Relaxed surfaces of Ni2Si (P63/mmc)

Miller indices refer to the conventional cell with roughly a = 3.9 Å, c = 4.9 Å. A slab's termination, or an adsorbate's site, needn't be the most stable one. Unless it was free, the lattice is the bulk crystal's, which may come from another functional.

A (11-20) slab (24 Ni and 12 Si atoms), relaxed in PBEsol with the first 12 atoms held:
36
Lattice="4.9157 0 0 0 6.7006 0 0 0 23.6514" pbc="T T F"
Ni 0 0 10.859
Ni 2.458 0 10.859
Si 1.229 2.234 10.859
Ni 3.687 2.234 10.859
Ni 1.229 4.467 10.859
Si 3.687 4.467 10.859
Ni 1.229 1.117 12.793
Si 3.687 1.117 12.793
Ni 0 3.35 12.793
Ni 2.458 3.35 12.793
Si 1.229 5.584 12.793
Ni 3.687 5.584 12.793
Si 1.229 2.024 6.92
Ni 3.687 2.408 6.868
Ni 1.229 4.293 6.868
Si 3.687 4.676 6.92
Ni 0 0 7.134
Ni 2.458 0 7.134
Si 3.687 1.194 8.798
Si 1.229 5.506 8.798
Ni 0 3.35 8.931
Ni 2.458 3.35 8.931
Ni 1.229 1.099 9
Ni 3.687 5.601 9
Ni 0 0 14.721
Ni 2.458 0 14.721
Ni 3.687 2.251 14.651
Ni 1.229 4.449 14.651
Si 1.229 2.156 14.854
Si 3.687 4.544 14.854
Ni 0 3.35 16.518
Ni 2.458 3.35 16.518
Si 3.687 1.326 16.731
Si 1.229 5.375 16.731
Ni 1.229 0.942 16.784
Ni 3.687 5.758 16.784

A (0001) slab (12 Ni and 6 Si atoms), relaxed in PBEsol with the first 6 atoms held:
18
Lattice="3.8686 0 0 -1.9343 3.3503 0 0 0 27.4982" pbc="T T F"
Ni 1.934 1.117 11.906
Si 0 2.234 11.906
Ni 0 0 13.135
Si 1.934 1.117 14.364
Ni 0 2.234 14.364
Ni 0 0 15.592
Ni 1.934 1.117 7.069
Si 0 2.234 7.161
Ni 0 0 8.092
Si 1.934 1.117 9.451
Ni 0 2.234 9.471
Ni 0 0 10.646
Ni 1.934 1.117 16.814
Si 0 2.234 16.884
Ni 0 0 17.994
Ni 0 2.234 19.222
Si 1.934 1.117 19.682
Ni 0 0 20.353

A (10-12) slab (24 Ni and 12 Si atoms), relaxed in PBEsol with the first 12 atoms held:
36
Lattice="3.8686 0 0 0 8.3103 0 0 0 24.5493" pbc="T T F"
Ni 1.934 2.734 10.953
Si 0 6.889 10.953
Ni 1.934 0.206 11.284
Ni 0 4.362 11.284
Si 0 1.834 11.614
Ni 1.934 5.989 11.614
Ni 0 0.033 12.935
Si 1.934 4.188 12.935
Ni 1.934 1.66 13.266
Ni 0 5.815 13.266
Ni 0 3.288 13.596
Si 1.934 7.443 13.596
Si 0 4.109 7.128
Ni 1.934 8.187 7.099
Ni 0 1.373 7.414
Ni 1.934 5.533 7.379
Ni 1.934 3.062 7.539
Si 0 7.171 7.486
Si 1.934 1.276 8.882
Ni 0 5.511 9.039
Ni 0 2.938 9.288
Ni 1.934 7.053 9.335
Si 1.934 4.48 9.553
Ni 0 0.404 9.679
Ni 1.934 5.617 14.87
Si 0 1.542 14.996
Ni 0 7.279 15.214
Ni 1.934 3.084 15.262
Ni 1.934 0.511 15.51
Si 0 4.746 15.667
Ni 0 2.96 17.011
Ni 1.934 4.648 17.136
Si 1.934 7.162 17.063
Ni 0 0.489 17.17
Si 1.934 1.912 17.421
Ni 0 6.146 17.45

A (11-24) slab (40 Ni and 20 Si atoms), relaxed in PBEsol with the first 24 atoms held:
60
Lattice="6.7006 0 0 0 9.1667 0 0 0 23.3155" pbc="T T F"
Si 2.234 1.977 10.102
Ni 4.467 1.977 10.102
Ni 3.35 4.269 10.102
Ni 2.234 6.56 10.102
Si 4.467 6.56 10.102
Ni 3.35 8.852 10.102
Ni 1.117 0.344 11.139
Si 5.584 0.344 11.139
Ni 0 2.636 11.139
Si 1.117 4.928 11.139
Ni 5.584 4.928 11.139
Ni 0 7.219 11.139
Ni 3.35 1.003 12.176
Ni 2.234 3.295 12.176
Si 4.467 3.295 12.176
Ni 3.35 5.587 12.176
Si 2.234 7.878 12.176
Ni 4.467 7.878 12.176
Si 1.117 1.662 13.214
Ni 5.584 1.662 13.214
Ni 0 3.954 13.214
Ni 1.117 6.246 13.214
Si 5.584 6.246 13.214
Ni 0 8.537 13.214
Ni 6.488 0.017 7.111
Si 1.009 2.316 7.142
Ni 0.212 4.6 7.111
Si 5.692 6.9 7.142
Ni 5.475 2.54 7.238
Ni 1.225 7.123 7.238
Ni 2.181 0.464 7.76
Ni 4.519 5.047 7.76
Si 4.392 0.66 7.932
Si 2.308 5.243 7.932
Ni 3.139 2.792 8.026
Ni 3.562 7.375 8.026
Ni 0.08 1.325 9.105
Si 5.57 3.681 9.138
Ni 6.62 5.909 9.105
Si 1.13 8.264 9.138
Ni 1.13 3.688 9.164
Ni 5.571 8.271 9.164
Ni 3.27 2.314 14.211
Si 2.22 4.542 14.177
Ni 4.48 4.535 14.151
Ni 3.43 6.898 14.211
Ni 2.221 9.118 14.151
Si 4.481 9.126 14.177
Ni 0.212 0.848 15.29
Ni 6.489 5.431 15.29
Si 5.659 2.98 15.383
Si 1.042 7.563 15.383
Ni 1.169 3.176 15.556
Ni 5.532 7.759 15.556
Ni 4.576 1.1 16.078
Ni 2.125 5.683 16.078
Si 2.341 1.323 16.173
Ni 3.562 3.622 16.205
Si 4.359 5.907 16.173
Ni 3.138 8.206 16.205

A (10-13) slab (56 Ni and 28 Si atoms), relaxed in PBEsol with the first 30 atoms held:
84
Lattice="7.7371 0 0 1.9343 11.1885 0 0 0 24.2837" pbc="T T F"
Si 3.869 6.712 10.547
Si 7.737 6.712 10.547
Ni 3.869 9.259 10.67
Ni 7.737 9.259 10.67
Si 1.934 0.617 10.793
Si 5.803 0.617 10.793
Ni 1.934 10.802 11.283
Ni 5.803 10.802 11.283
Ni 3.869 2.16 11.406
Ni 7.737 2.16 11.406
Ni 3.869 4.706 11.529
Ni 7.737 4.706 11.529
Si 1.934 3.703 12.019
Si 5.803 3.703 12.019
Ni 1.934 6.249 12.142
Ni 5.803 6.249 12.142
Si 1.934 8.796 12.264
Si 5.803 8.796 12.264
Ni 3.869 7.792 12.755
Ni 7.737 7.792 12.755
Ni 3.869 10.339 12.878
Ni 7.737 10.339 12.878
Ni 1.934 1.696 13
Ni 5.803 1.696 13
Si 3.869 0.693 13.491
Si 7.737 0.693 13.491
Ni 3.869 3.24 13.614
Ni 7.737 3.24 13.614
Si 3.869 5.786 13.736
Si 7.737 5.786 13.736
Ni 7.737 0.262 7.156
Ni 7.723 2.823 7.298
Ni 3.88 2.627 7.356
Si 1.881 1.572 7.667
Si 5.854 1.553 7.673
Ni 1.976 4.026 7.824
Ni 5.759 4.065 7.813
Si 5.817 6.657 7.988
Si 1.921 6.76 7.986
Ni 7.761 5.568 8.167
Ni 3.846 5.667 8.265
Si 1.935 9.41 8.312
Ni 7.708 8.038 8.481
Ni 3.908 8.094 8.478
Ni 3.785 10.689 8.657
Ni 7.82 10.672 8.658
Si 5.799 9.715 8.971
Ni 3.871 0.945 9.153
Ni 7.741 1.143 9.285
Si 3.868 3.706 9.316
Si 7.739 3.673 9.363
Ni 1.969 2.645 9.873
Ni 5.77 2.638 9.858
Ni 1.92 5.238 9.925
Ni 5.814 5.198 9.941
Ni 1.935 7.845 10.098
Ni 5.803 7.762 10.1
Ni 1.933 4.653 14.186
Ni 5.802 4.737 14.183
Ni 5.792 7.3 14.343
Ni 1.949 7.261 14.358
Ni 1.899 9.853 14.411
Ni 5.836 9.86 14.425
Si 3.867 8.826 14.921
Ni 1.931 0.167 14.999
Si 7.737 8.793 14.967
Ni 5.801 0.364 15.131
Si 5.806 2.784 15.313
Ni 3.785 1.827 15.626
Ni 7.821 1.81 15.627
Ni 7.697 4.404 15.805
Ni 3.898 4.461 15.803
Si 1.933 3.088 15.971
Ni 7.76 6.832 16.018
Ni 3.845 6.93 16.117
Si 1.947 5.738 16.298
Si 5.788 5.842 16.296
Ni 5.847 8.433 16.471
Ni 1.892 8.472 16.46
Si 1.987 10.927 16.617
Si 5.752 10.946 16.611
Ni 7.726 9.871 16.928
Ni 3.882 9.675 16.986
Ni 1.935 1.048 17.128
